Relaxed point defects in Li3Ga4SbTe6 (R3)

Each is one defect in a periodic cell, named by the atoms that it adds and removes. Nearby atoms may have rearranged, and its site needn't be the most stable one. Unless it was free, the lattice is the bulk crystal's, which may come from another functional.

Sb in place of one Li atom (Ga16Li11Sb5Te24, charge +4), loosely relaxed in r2SCAN:
56
Lattice="-5.7829 -10.0162 0 5.7829 -10.0162 0 0 -6.6775 14.3493" pbc="T T T"
Ga -0.66 -15.86 0.018
Sb 1.715 -8.622 0.024
Ga 2.462 -12.959 0.076
Ga -1.702 -11.537 0.14
Ga -5.601 -9.944 0.24
Te -0.826 -15.754 2.601
Te 2.501 -12.871 2.656
Te -1.656 -11.422 2.719
Te -2.391 -7.195 2.658
Te 0.774 -4.354 2.68
Sb 0.056 -20.08 2.849
Te 1.667 -8.526 2.895
Ga -1.505 -18.061 3.561
Li 1.713 -15.294 3.571
Li -2.527 -13.858 3.574
Ga 4.943 -12.504 3.579
Ga -3.192 -9.483 3.622
Li 0.822 -11.034 3.689
Ga -0.103 -6.567 3.732
Te -1.796 -18.107 6.154
Te 4.928 -12.437 6.189
Te -3.302 -9.509 6.221
Te 1.56 -15.155 6.272
Te -2.41 -13.813 6.259
Te 0.778 -10.972 6.423
Sb -0.024 -6.668 6.372
Ga 4.02 -14.74 7.036
Li 0.766 -17.602 7.083
Ga -3.254 -16.113 7.096
Li -4.116 -11.926 7.121
Li 3.316 -10.523 7.24
Ga -0.887 -9.085 7.156
Ga -0.032 -13.329 7.261
Te -3.313 -16.248 9.738
Te 4.152 -14.817 9.686
Te 0.703 -17.793 9.825
Te -0.873 -9.051 9.809
Sb -0.082 -13.349 9.926
Te -4.171 -11.857 9.86
Te 3.335 -10.597 10.025
Ga -0.844 -15.83 10.518
Ga 2.501 -13.012 10.483
Li 3.172 -17.143 10.599
Li -4.942 -14.285 10.656
Ga -1.751 -11.34 10.687
Li 1.657 -8.602 10.681
Ga -0.001 -20.1 10.865
Te -0.9 -15.85 13.342
Te 2.587 -12.878 13.267
Te -1.627 -11.284 13.327
Te 0.846 -24.415 13.399
Te -4.098 -18.435 13.431
Te 3.467 -17.28 13.424
Sb -0.025 -20.066 13.527
Li -2.429 -13.698 14.317
Li 0.837 -10.867 14.339

Sb in place of one Li atom (Ga16Li11Sb5Te24, charge -2), loosely relaxed in r2SCAN:
56
Lattice="-5.7829 -10.0162 0 5.7829 -10.0162 0 0 -6.6775 14.3493" pbc="T T T"
Ga -5.677 -10.158 0.099
Sb 2.222 -9.012 1.499
Te -0.902 -15.747 2.504
Te -1.498 -11.481 2.502
Te 2.578 -13.045 2.55
Te -2.707 -7.112 2.619
Te 0.725 -4.39 2.703
Sb 0.188 -20.079 2.755
Ga -1.713 -18.203 3.136
Li 1.012 -10.978 3.315
Li -2.517 -13.834 3.503
Ga 4.98 -12.438 3.478
Ga -3.065 -9.59 3.452
Li 1.487 -15.25 3.635
Te 1.012 -8.388 3.942
Ga -0.512 -6.382 3.855
Te -1.65 -18.033 5.939
Te 4.929 -12.369 6.146
Te -3.219 -9.529 6.101
Te -2.373 -13.843 6.24
Te 0.761 -11.078 6.25
Te 1.616 -15.121 6.361
Sb -0.144 -6.495 6.503
Li 0.815 -17.629 7.04
Ga -3.241 -16.2 7.007
Li 3.292 -10.38 7.024
Li -4.082 -11.912 7.069
Ga -0.8 -9.086 7.075
Ga 4.019 -14.576 7.275
Ga -0.017 -13.316 7.362
Te -3.288 -16.166 9.678
Te -0.865 -9.075 9.732
Te -2.38 -20.409 9.767
Te 0.758 -17.674 9.797
Te -4.176 -11.801 9.809
Te 4.05 -14.564 9.863
Sb -0.015 -13.335 9.994
Li 3.285 -17.077 10.623
Ga -0.871 -15.8 10.724
Li -4.953 -14.241 10.709
Ga -1.722 -11.394 10.677
Li 1.673 -8.525 10.676
Ga 0.007 -19.985 10.838
Ga 2.512 -12.642 10.818
Te 3.563 -17.372 13.311
Te -0.7 -15.84 13.335
Te -1.658 -11.544 13.309
Te 0.761 -24.478 13.437
Te -4.065 -18.644 13.405
Te 2.458 -13.101 13.376
Sb 0.048 -20.105 13.484
Ga -0.894 -22.537 14.231
Ga -1.617 -18.128 14.215
Li -2.468 -13.979 14.241
Ga 2.623 -19.612 14.257
Li 0.869 -11.072 14.299

Sb in place of one Li atom (Ga16Li11Sb5Te24, charge +3, atomic moments summing to 0.7 μB), relaxed in r2SCAN:
56
Lattice="-5.7829 -10.0162 0 5.7829 -10.0162 0 0 -6.6775 14.3493" pbc="T T T"
Ga -0.68 -15.843 0.022
Ga 2.51 -12.936 0.034
Sb 1.697 -8.641 0.001
Li 0.807 -4.218 0.019
Ga -1.706 -11.511 0.076
Ga -5.616 -9.982 0.227
Te -0.824 -15.768 2.616
Te 2.515 -12.868 2.626
Te -1.655 -11.413 2.668
Te -2.385 -7.195 2.666
Te 0.774 -4.363 2.707
Sb 0.045 -20.07 2.846
Te 1.653 -8.511 2.934
Ga -1.546 -18.068 3.594
Li 1.716 -15.288 3.563
Li -2.51 -13.849 3.566
Ga 4.949 -12.496 3.581
Ga -3.196 -9.492 3.608
Li 0.82 -11.031 3.654
Ga -0.093 -6.584 3.763
Te -1.722 -18.083 6.2
Te 4.929 -12.428 6.194
Te -3.296 -9.518 6.213
Te 1.587 -15.156 6.275
Te -2.407 -13.82 6.263
Te 0.77 -11.001 6.365
Sb -0.025 -6.671 6.397
Li 0.807 -17.591 7.111
Ga -3.25 -16.13 7.098
Ga 4.038 -14.729 7.073
Li -4.114 -11.927 7.132
Ga -0.869 -9.112 7.141
Li 3.293 -10.505 7.2
Ga -0.021 -13.339 7.264
Te -3.324 -16.237 9.735
Te 4.128 -14.785 9.722
Te -0.864 -9.075 9.785
Te 0.714 -17.773 9.851
Sb -0.065 -13.355 9.927
Te -4.175 -11.852 9.869
Te 3.347 -10.561 9.958
Ga -0.866 -15.827 10.537
Ga 2.506 -12.948 10.544
Li 3.204 -17.159 10.59
Li -4.955 -14.281 10.677
Ga -1.739 -11.363 10.681
Li 1.655 -8.603 10.698
Ga -0.01 -20.087 10.87
Te -1.016 -15.825 13.278
Te 2.579 -12.817 13.301
Te -1.634 -11.34 13.325
Te 0.819 -24.422 13.42
Te 3.538 -17.306 13.377
Sb -0.002 -20.055 13.528
Te -4.122 -18.501 13.451
Li -2.476 -13.718 14.327

Sb in place of one Li atom (Ga16Li11Sb5Te24, charge +1, atomic moments summing to 0.5 μB), relaxed in r2SCAN:
56
Lattice="-5.7829 -10.0162 0 5.7829 -10.0162 0 0 -6.6775 14.3493" pbc="T T T"
Li -2.578 -7.071 0.034
Ga -5.682 -10.002 0.172
Sb 1.405 -9.307 0.257
Te 2.549 -12.818 2.545
Te -0.811 -15.732 2.59
Te -1.673 -11.35 2.575
Te -2.388 -7.131 2.72
Te 0.788 -4.334 2.713
Sb 0.015 -20.003 2.813
Te 1.643 -8.458 3.106
Li -2.47 -13.796 3.549
Ga 4.966 -12.446 3.545
Li 0.813 -10.997 3.546
Ga -1.582 -18.001 3.629
Li 1.709 -15.198 3.554
Ga -3.221 -9.463 3.571
Ga -0.063 -6.549 3.807
Te 4.944 -12.41 6.173
Te -3.263 -9.534 6.191
Te -1.615 -18.051 6.255
Te 1.635 -15.163 6.283
Te -2.371 -13.838 6.266
Te 0.781 -11.051 6.265
Sb -0.018 -6.644 6.432
Ga -3.229 -16.153 7.104
Ga 4.068 -14.692 7.138
Li -4.092 -11.94 7.122
Li 3.283 -10.481 7.143
Ga -0.816 -9.142 7.102
Li 0.893 -17.591 7.18
Ga 0.021 -13.35 7.286
Te -3.311 -16.2 9.727
Te -0.81 -9.112 9.736
Te 4.125 -14.69 9.768
Te 0.753 -17.726 9.91
Sb 0.001 -13.337 9.932
Te -4.169 -11.812 9.853
Te 3.375 -10.505 9.894
Li 3.302 -17.144 10.527
Ga -0.865 -15.785 10.564
Li -4.934 -14.246 10.712
Ga 2.543 -12.834 10.736
Ga -1.712 -11.396 10.668
Li 1.687 -8.576 10.748
Ga -0.015 -20.05 10.896
Te -1.209 -15.781 13.207
Te 3.609 -17.383 13.266
Te -1.636 -11.475 13.307
Te 0.754 -24.398 13.448
Te 2.502 -12.972 13.375
Sb 0.007 -20.044 13.547
Te -4.205 -18.591 13.491
Ga -0.855 -22.503 14.304
Ga 2.594 -19.622 14.271
Ga -1.757 -18.151 14.293
Li 0.824 -11.03 14.346

Sb in place of one Li atom (Ga16Li11Sb5Te24, charge -1, atomic moments summing to 0.5 μB), loosely relaxed in r2SCAN:
56
Lattice="-5.7829 -10.0162 0 5.7829 -10.0162 0 0 -6.6775 14.3493" pbc="T T T"
Ga -5.657 -10.124 0.096
Sb 2.276 -8.896 1.348
Te -0.924 -15.752 2.516
Te -1.563 -11.456 2.51
Te 2.537 -12.858 2.554
Te -2.724 -7.103 2.597
Te 0.682 -4.42 2.7
Sb 0.172 -20.121 2.752
Ga -1.675 -18.207 3.174
Li -2.563 -13.839 3.51
Ga 4.978 -12.462 3.512
Li 0.849 -10.979 3.498
Ga -3.109 -9.563 3.476
Li 1.49 -15.162 3.604
Te 1.094 -8.358 3.846
Ga -0.552 -6.43 3.833
Te -1.604 -18.058 5.961
Te -3.205 -9.53 6.107
Te -2.366 -13.845 6.238
Te 4.943 -12.384 6.167
Te 1.628 -15.123 6.334
Te 0.767 -11.075 6.306
Sb -0.127 -6.518 6.475
Li 0.85 -17.627 7.024
Ga -3.218 -16.212 6.985
Li -4.07 -11.918 7.085
Li 3.306 -10.398 7.08
Ga -0.797 -9.081 7.094
Ga 4.026 -14.601 7.271
Ga -0.011 -13.341 7.355
Te -3.289 -16.22 9.65
Te -0.859 -9.087 9.746
Te 0.724 -17.735 9.763
Te -4.162 -11.842 9.829
Te 3.379 -10.502 9.838
Te 4.059 -14.658 9.874
Sb -0.04 -13.367 9.988
Li 3.224 -17.152 10.602
Ga -0.88 -15.842 10.68
Li -4.936 -14.289 10.698
Ga -1.714 -11.394 10.69
Li 1.677 -8.571 10.664
Ga 0.003 -20.036 10.828
Ga 2.485 -12.774 10.804
Te 3.562 -17.328 13.313
Te -0.676 -15.833 13.29
Te -1.638 -11.47 13.33
Te 0.783 -24.452 13.435
Te -4.049 -18.579 13.387
Te 2.497 -12.996 13.41
Sb 0.045 -20.074 13.474
Ga -0.83 -22.504 14.247
Ga -1.608 -18.087 14.217
Li -2.429 -13.953 14.217
Ga 2.603 -19.575 14.256
Li 0.872 -10.976 14.307

Li in place of one Te atom (Ga16Li13Sb4Te23, charge +1), relaxed in r2SCAN:
56
Lattice="-5.7829 -10.0162 0 5.7829 -10.0162 0 0 -6.6775 14.3493" pbc="T T T"
Ga 5.574 -9.923 0.052
Ga -2.03 -11.034 0.406
Te -2.183 -7.313 2.414
Te 0.74 -4.334 2.548
Te -0.731 -15.657 2.615
Te 2.513 -13.001 2.562
Sb 0.055 -20.003 2.669
Te 1.748 -8.453 2.662
Ga -2.904 -9.862 2.759
Ga 4.976 -12.435 3.446
Ga -1.586 -17.995 3.535
Li 1.915 -15.57 3.465
Ga 0.054 -6.675 3.633
Li -2.716 -14.259 3.746
Li 2.222 -10.723 4.053
Li 0.213 -13.408 4.473
Te -3.127 -9.709 5.576
Te 4.929 -12.428 6.096
Te -1.672 -18.089 6.177
Te 1.598 -15.247 6.289
Te 0.754 -11.171 6.286
Sb -0.022 -6.68 6.287
Te -2.385 -13.838 6.371
Ga -0.924 -9.183 6.895
Li 0.949 -17.878 7.01
Ga 4.078 -14.718 7.088
Li -4.118 -11.782 7.096
Ga -3.269 -16.209 7.153
Li 3.272 -10.518 7.193
Ga 0.018 -13.453 7.477
Te -0.979 -9.094 9.544
Te 4.018 -14.698 9.731
Te 0.635 -17.674 9.818
Te -3.395 -16.167 9.774
Te 1.431 -21.726 9.878
Te 3.28 -10.456 9.901
Sb -0.106 -13.323 10.084
Li 3.186 -17.165 10.624
Ga -1.873 -11.313 10.629
Ga -0.957 -15.812 10.746
Li -5.055 -14.18 10.715
Li 1.513 -8.552 10.7
Ga 2.487 -12.791 10.752
Ga -0.151 -19.889 10.999
Te -1.806 -11.215 13.26
Te 3.214 -17.092 13.377
Te -0.945 -15.673 13.372
Te 2.436 -12.773 13.385
Te 0.634 -24.277 13.46
Te -4.269 -18.338 13.466
Sb -0.256 -19.76 13.704
Li -2.579 -13.656 14.089
Ga 2.359 -19.398 14.245
Li 0.723 -10.797 14.158
Ga -0.896 -22.301 14.264
Li 1.577 -15.166 14.289

Li in place of one Te atom (Ga16Li13Sb4Te23, charge +3), relaxed in r2SCAN:
56
Lattice="-5.7829 -10.0162 0 5.7829 -10.0162 0 0 -6.6775 14.3493" pbc="T T T"
Ga 2.516 -12.84 0.014
Ga -1.703 -11.41 0
Li 0.831 -4.277 0.024
Ga 0.042 -20.016 0.164
Li 1.619 -8.643 0.401
Te -0.964 -15.755 2.622
Te 2.53 -12.832 2.637
Te -1.502 -11.322 2.629
Te -2.378 -7.234 2.686
Sb 0.134 -20.143 2.826
Te 0.726 -4.384 2.778
Li 1.681 -15.292 3.507
Li -2.58 -13.702 3.586
Ga 4.905 -12.484 3.678
Ga -3.133 -9.575 3.673
Ga -1.056 -18.022 3.807
Ga -0.459 -6.278 4.057
Li 0.382 -12.414 4.192
Te -1.744 -18.084 6.271
Te 1.592 -15.08 6.3
Te -2.323 -13.761 6.302
Te 4.973 -12.437 6.295
Te -3.297 -9.472 6.273
Te 0.794 -10.973 6.379
Sb -0.027 -6.647 6.583
Li 0.813 -17.52 7.231
Ga -3.206 -16.048 7.151
Li -4.064 -11.901 7.213
Li 3.305 -10.539 7.237
Ga -0.871 -9.142 7.217
Ga 4.007 -14.687 7.255
Ga 0.035 -13.27 7.433
Te -3.308 -16.154 9.783
Te -0.749 -9.15 9.829
Te 1.607 -21.813 9.931
Te 4.03 -14.713 9.906
Te -2.374 -20.456 9.96
Te 0.807 -17.655 9.991
Sb -0.033 -13.311 10.066
Ga -0.908 -15.781 10.722
Li 3.457 -17.309 10.808
Li -4.988 -14.22 10.789
Ga 2.525 -12.724 10.793
Ga -1.749 -11.369 10.789
Li 1.72 -8.532 10.818
Ga 0.029 -20.007 10.97
Li 1.747 -15.458 11.892
Te -0.82 -15.78 13.396
Te -1.662 -11.325 13.409
Te 0.827 -24.404 13.531
Te -4.161 -18.527 13.545
Te 2.491 -12.945 13.457
Sb -0.02 -20.042 13.616
Te 3.35 -17.127 13.611
Ga -0.805 -22.528 14.304
Li -2.426 -13.762 14.284

Li in place of one Te atom (Ga16Li13Sb4Te23, charge -1), relaxed in r2SCAN:
56
Lattice="-5.7829 -10.0162 0 5.7829 -10.0162 0 0 -6.6775 14.3493" pbc="T T T"
Li 0.901 -4.107 0.05
Ga 0.106 -19.957 0.249
Li 1.863 -8.478 0.163
Te -0.841 -15.677 2.587
Te 2.499 -12.613 2.647
Te -1.399 -11.247 2.626
Te -2.312 -7.202 2.666
Te 0.739 -4.535 2.725
Sb 0.02 -19.98 2.877
Ga 3.472 -8.094 2.992
Li -2.602 -13.7 3.335
Li 1.812 -15.279 3.396
Ga 5.091 -12.484 3.489
Li 1.137 -10.128 3.484
Ga -3.219 -9.471 3.512
Ga 0.338 -7.241 3.527
Li 0.094 -13.132 4.307
Te -1.851 -18.015 5.841
Te 1.582 -15.045 6.237
Te -2.362 -13.78 6.207
Te 4.96 -12.384 6.157
Te -3.275 -9.446 6.181
Te 0.742 -10.936 6.279
Sb -0.031 -6.598 6.257
Li 0.642 -17.559 6.931
Ga -3.267 -16.172 7.029
Ga 4.096 -14.684 7.084
Li -4.073 -11.862 7.122
Li 3.331 -10.38 7.067
Ga -0.86 -8.967 7.147
Ga -0.024 -13.258 7.365
Te 0.783 -17.644 9.748
Te -3.215 -16.114 9.703
Te 4.081 -14.676 9.749
Te -2.36 -20.464 9.849
Te -0.797 -9.028 9.8
Te -4.125 -11.781 9.886
Sb 0.01 -13.259 10.018
Li 3.284 -17.116 10.736
Ga -0.786 -15.749 10.701
Li -4.961 -14.238 10.721
Li 1.754 -8.485 10.738
Ga 0.046 -19.94 10.831
Ga 2.585 -12.763 10.757
Ga -1.696 -11.292 10.78
Te -0.695 -15.693 13.362
Te 2.558 -12.74 13.402
Te -1.63 -11.298 13.429
Te 0.768 -24.314 13.465
Sb 0.064 -19.927 13.486
Te -4.048 -18.385 13.491
Te 3.485 -17.093 13.489
Ga -0.758 -22.337 14.332
Ga 2.569 -19.393 14.335
Ga -1.585 -17.985 14.317
Li -2.476 -13.798 14.307

Li in place of one Te atom (Ga16Li13Sb4Te23, charge -3), relaxed in r2SCAN:
56
Lattice="-5.7829 -10.0162 0 5.7829 -10.0162 0 0 -6.6775 14.3493" pbc="T T T"
Ga -0.011 -20.073 0.339
Ga -1.556 -11.129 0.609
Te -0.88 -14.841 2.498
Te 2.476 -13.015 2.533
Te 1.292 -8.92 2.635
Te -2.569 -7.578 2.685
Te 0.762 -4.673 2.66
Sb 0.014 -20.129 2.974
Ga -1.77 -17.751 3.008
Li -0.121 -11.407 3.057
Ga 5.006 -12.634 3.289
Li 1.607 -15.471 3.415
Ga -2.918 -10.287 3.496
Li -2.814 -13.291 3.553
Ga -0.199 -6.988 3.596
Li 2.945 -10.52 4.234
Te -1.887 -18.155 5.958
Te 4.802 -12.497 6.044
Te 0.55 -11.091 6.03
Te 1.51 -15.212 6.216
Te -3.421 -9.547 6.235
Te -2.516 -13.9 6.286
Sb -0.134 -6.745 6.289
Li 0.588 -17.663 6.997
Ga -3.349 -16.295 7.07
Ga 3.979 -14.782 7.065
Ga -1.011 -9.165 7.096
Ga -0.078 -13.363 7.226
Li -4.236 -11.941 7.158
Li 3.111 -10.527 7.172
Te 0.761 -17.704 9.708
Te -3.314 -16.242 9.733
Te 4.08 -14.75 9.738
Te -0.79 -9.168 9.747
Sb -0.018 -13.366 9.883
Te -4.184 -11.91 9.887
Te 3.37 -10.528 9.872
Li 3.285 -17.228 10.71
Ga -0.841 -15.825 10.655
Ga 2.519 -12.851 10.745
Ga -1.72 -11.442 10.7
Ga 0.051 -20.001 10.833
Li -4.984 -14.325 10.904
Li 1.72 -8.595 10.917
Te -0.829 -15.701 13.232
Te -1.679 -11.405 13.337
Sb -0.077 -19.804 13.431
Te 2.495 -12.826 13.377
Te 3.426 -17.204 13.472
Te 0.622 -24.314 13.673
Te -4.034 -18.375 13.657
Ga 2.46 -19.53 14.216
Ga -0.835 -22.174 14.297
Li 1.643 -15.285 14.274
Li -2.524 -13.864 14.303
Li 0.826 -10.827 14.275

Li in place of one Te atom (Ga16Li13Sb4Te23, charge +2, atomic moments summing to 0.5 μB), loosely relaxed in r2SCAN:
56
Lattice="-5.7829 -10.0162 0 5.7829 -10.0162 0 0 -6.6775 14.3493" pbc="T T T"
Ga -0.801 -15.766 0.028
Ga 2.521 -12.827 0.05
Ga -1.649 -11.398 0.064
Ga 0.068 -19.999 0.235
Li 1.718 -8.728 0.437
Te -1.028 -15.508 2.643
Te 2.424 -12.59 2.67
Te -1.273 -11.174 2.664
Te -2.423 -7.218 2.712
Te 0.649 -4.355 2.745
Sb 0.083 -20.067 2.877
Li 1.706 -15.196 3.384
Li -2.718 -13.451 3.544
Ga 4.857 -12.432 3.639
Ga -3.16 -9.642 3.615
Ga -0.45 -6.295 4.031
Ga -0.387 -17.673 4.06
Li 0.051 -13.101 4.314
Te -1.851 -18.122 6.226
Te 0.754 -11.086 6.211
Te -3.304 -9.502 6.24
Te 1.543 -15.155 6.276
Te -2.352 -13.8 6.302
Te 4.931 -12.48 6.27
Sb -0.031 -6.691 6.562
Ga -0.856 -9.224 7.133
Li 0.691 -17.613 7.206
Ga -3.199 -16.114 7.17
Ga 3.982 -14.742 7.208
Li -4.102 -11.918 7.193
Li 3.24 -10.58 7.207
Ga 0.026 -13.299 7.424
Te -3.32 -16.113 9.817
Te -0.704 -9.206 9.762
Te 1.601 -21.812 9.923
Te 4.022 -14.728 9.878
Te -2.386 -20.472 9.953
Te 0.802 -17.642 9.967
Sb -0.028 -13.316 10.068
Li 3.479 -17.345 10.721
Ga -0.906 -15.775 10.743
Ga 2.532 -12.742 10.815
Ga -1.754 -11.375 10.793
Ga 0.025 -19.99 10.946
Li -5.016 -14.197 10.854
Li 1.738 -8.519 10.85
Li 1.773 -15.479 11.927
Te -0.772 -15.769 13.411
Te -1.665 -11.33 13.422
Te 3.435 -17.174 13.529
Te 2.51 -12.961 13.477
Te 0.809 -24.356 13.596
Sb 0 -20.015 13.582
Te -4.107 -18.493 13.592
Li -2.41 -13.776 14.317
Li 0.846 -10.948 14.338

Li in place of one Te atom (Ga16Li13Sb4Te23, charge -2, atomic moments summing to 0.6 μB), relaxed in r2SCAN:
56
Lattice="-5.7829 -10.0162 0 5.7829 -10.0162 0 0 -6.6775 14.3493" pbc="T T T"
Ga 0.001 -20.065 0.285
Ga -1.474 -11.133 0.63
Te -0.981 -15.371 2.512
Te 2.319 -12.97 2.526
Te 1.52 -8.67 2.611
Te -2.472 -7.618 2.673
Te 0.651 -4.534 2.656
Sb -0.016 -20.034 2.928
Li -0.005 -11.125 3.061
Ga -1.723 -17.887 3.306
Ga 4.856 -12.536 3.325
Li 1.649 -15.521 3.384
Li -2.73 -13.414 3.453
Ga -2.964 -10.298 3.524
Ga -0.159 -6.873 3.614
Li 2.842 -10.529 4.305
Te 0.521 -11.049 6.006
Te -1.874 -18.138 6.054
Te 4.757 -12.431 6.058
Te 1.501 -15.208 6.183
Te -2.525 -13.893 6.227
Te -3.426 -9.536 6.239
Sb -0.141 -6.708 6.299
Ga 3.957 -14.745 7.039
Li 0.637 -17.646 7.058
Ga -3.376 -16.238 7.092
Li -4.242 -11.936 7.149
Ga -1.023 -9.131 7.108
Ga -0.095 -13.364 7.191
Li 3.05 -10.541 7.2
Te -3.312 -16.24 9.74
Te 4.055 -14.74 9.699
Te -0.789 -9.162 9.748
Te 0.749 -17.736 9.767
Sb -0.041 -13.361 9.858
Te -4.202 -11.895 9.887
Te 3.337 -10.501 9.883
Li 3.284 -17.223 10.688
Ga -0.836 -15.824 10.658
Ga 2.496 -12.845 10.696
Ga -1.739 -11.432 10.694
Li -5 -14.33 10.805
Ga 0.003 -20.033 10.871
Li 1.706 -8.577 10.977
Te -0.8 -15.72 13.245
Te 2.501 -12.857 13.326
Te -1.66 -11.408 13.334
Te 3.444 -17.237 13.445
Sb -0.089 -19.894 13.49
Te 0.706 -24.386 13.554
Te -3.968 -18.392 13.751
Ga -0.816 -22.34 14.226
Ga 2.46 -19.552 14.203
Li 1.693 -15.295 14.2
Li -2.475 -13.866 14.297
Li 0.854 -10.847 14.261

Li in place of one Sb atom (Ga16Li13Sb3Te24, charge +2), relaxed in r2SCAN:
56
Lattice="-5.7829 -10.0162 0 5.7829 -10.0162 0 0 -6.6775 14.3493" pbc="T T T"
Ga -0.884 -15.782 0
Li 1.658 -8.472 0.075
Te -1.815 -11.487 2.515
Te -0.919 -15.95 2.574
Te 2.395 -12.879 2.553
Te -2.376 -7.007 2.691
Te 0.801 -4.345 2.697
Te 1.553 -8.532 2.759
Ga -1.551 -18.555 3.323
Li 1.484 -15.29 3.604
Li -2.426 -13.986 3.629
Li 0.687 -10.934 3.567
Ga -2.536 -9.341 3.65
Ga 4.656 -13.04 3.698
Ga 0.067 -6.669 3.755
Li -0.091 -19.992 5.083
Te -1.73 -18.004 6.104
Te -3.235 -9.466 6.132
Te 4.886 -12.451 6.192
Te 1.615 -15.114 6.319
Te -2.359 -13.854 6.315
Te 0.721 -11.023 6.289
Sb 0.025 -6.621 6.412
Li -4.051 -11.936 7.05
Li 0.741 -17.544 7.117
Li 3.219 -10.382 7.1
Ga -3.199 -16.155 7.227
Ga -0.733 -9.066 7.218
Ga 4.024 -14.831 7.263
Ga -0.001 -13.319 7.362
Te 0.742 -17.69 9.837
Te -3.298 -16.171 9.843
Te -4.133 -11.738 9.769
Te 3.446 -10.558 9.795
Te -0.83 -9.04 9.825
Te 4.125 -14.734 9.865
Sb 0.004 -13.327 9.99
Li 1.763 -8.641 10.626
Li 3.215 -17.157 10.731
Ga -0.838 -15.781 10.687
Li -4.903 -14.141 10.665
Ga 2.548 -12.813 10.739
Ga -1.701 -11.371 10.668
Ga 0.014 -20.003 10.848
Te -0.775 -15.756 13.329
Te -1.704 -11.413 13.317
Te 0.823 -24.294 13.416
Te -4.117 -18.6 13.393
Te 2.496 -12.818 13.361
Sb -0.015 -20.045 13.507
Te 3.293 -17.142 13.499
Ga 0.022 -6.66 13.69
Ga 2.537 -19.558 14.238
Ga -1.644 -18.027 14.198
Li -2.424 -13.869 14.311
Li 0.753 -10.962 14.317

Li in place of one Sb atom (Ga16Li13Sb3Te24, charge +4), relaxed in r2SCAN:
56
Lattice="-5.7829 -10.0162 0 5.7829 -10.0162 0 0 -6.6775 14.3493" pbc="T T T"
Te -0.814 -15.771 2.498
Te 2.486 -12.891 2.501
Te -1.654 -11.466 2.491
Te 1.52 -8.535 2.721
Te -2.385 -7.088 2.666
Te 0.847 -4.446 2.669
Li 1.619 -15.265 3.627
Li -2.438 -13.831 3.602
Li 0.834 -11.024 3.632
Ga -2.217 -17.454 3.747
Ga 4.694 -13.189 3.684
Ga -2.485 -9.405 3.699
Ga -0.026 -6.677 3.781
Li -0.031 -20.01 5.502
Te 4.949 -12.505 6.149
Te -1.735 -18.001 6.214
Te -3.216 -9.488 6.166
Te 1.65 -15.044 6.296
Te -2.332 -13.909 6.277
Te 0.66 -11.03 6.306
Sb -0.026 -6.652 6.434
Li -3.988 -11.987 7.049
Li 3.161 -10.536 7.04
Li 0.862 -17.455 7.062
Ga -3.338 -16.051 7.312
Ga 4.024 -14.824 7.31
Ga -0.728 -9.083 7.307
Ga -0.01 -13.33 7.389
Te -4.126 -11.772 9.743
Te 3.448 -10.589 9.724
Te 0.699 -17.726 9.754
Te -3.321 -16.206 9.882
Te 4.139 -14.76 9.886
Te -0.845 -9.046 9.884
Sb -0.012 -13.352 9.988
Li 1.771 -8.709 10.62
Li 3.145 -17.17 10.684
Ga -0.829 -15.81 10.659
Li -4.893 -14.138 10.706
Ga 2.54 -12.833 10.671
Ga -1.711 -11.397 10.661
Ga 0.009 -20.039 10.783
Te -0.739 -15.789 13.294
Te 2.457 -12.822 13.303
Te -1.694 -11.477 13.297
Te -4.102 -18.628 13.388
Te 3.292 -17.188 13.447
Te 0.83 -24.338 13.46
Sb -0.004 -20.056 13.45
Ga 0.013 -6.709 13.623
Ga -0.919 -22.479 14.165
Ga 2.565 -19.612 14.173
Ga -1.634 -18.04 14.153
Li 1.717 -15.173 14.331
Li -2.385 -13.923 14.281
Li 0.736 -10.964 14.291

Li in place of one Sb atom (Ga16Li13Sb3Te24, charge -2), loosely relaxed in r2SCAN:
56
Lattice="-5.7829 -10.0162 0 5.7829 -10.0162 0 0 -6.6775 14.3493" pbc="T T T"
Ga 0.06 -19.914 1.932
Te 2.474 -12.982 2.523
Te -1.542 -11.352 2.516
Te -2.354 -7.131 2.536
Te 0.807 -4.373 2.524
Te -0.941 -15.632 2.585
Te 1.617 -8.496 2.556
Ga 5.014 -12.266 2.993
Ga -1.581 -18.155 3.089
Ga -3.357 -9.517 3.07
Li 1.641 -15.349 3.479
Li -2.567 -13.686 3.521
Li 0.955 -10.936 3.48
Ga 0.035 -6.658 3.531
Li -0.042 -20.076 4.645
Te -1.677 -18.096 5.939
Te 4.965 -12.47 5.901
Te -3.291 -9.529 5.906
Te 0.751 -11.044 6.247
Sb -0.005 -6.688 6.234
Te 1.635 -15.176 6.255
Te -2.399 -13.876 6.276
Li 3.356 -10.528 7.049
Ga -0.868 -9.119 7.044
Li 0.814 -17.668 7.059
Ga -3.242 -16.236 7.076
Ga 4.114 -14.726 7.056
Li -4.148 -11.898 7.082
Ga 0.008 -13.368 7.275
Te -3.257 -16.297 9.729
Te 4.147 -14.712 9.724
Te -0.903 -9.109 9.706
Te 0.846 -17.759 9.818
Te 3.362 -10.481 9.81
Sb 0.002 -13.378 9.919
Te -4.207 -11.959 9.854
Ga -0.802 -15.867 10.655
Ga 2.566 -12.825 10.689
Ga -1.745 -11.431 10.662
Ga 0.005 -20.072 10.827
Li 3.323 -17.146 10.985
Li 1.633 -8.625 10.983
Li -4.931 -14.4 11.063
Te -0.83 -15.816 13.266
Te 2.518 -12.848 13.298
Te -1.705 -11.4 13.28
Sb -0.022 -20.024 13.453
Te -4.283 -18.25 13.784
Te 3.632 -17.229 13.766
Te 0.598 -24.558 13.891
Li -2.572 -13.843 14.143
Li 0.854 -10.835 14.125
Ga 2.492 -19.462 14.243
Ga -1.761 -18.142 14.224
Li 1.733 -15.341 14.162
Ga -0.787 -22.433 14.302
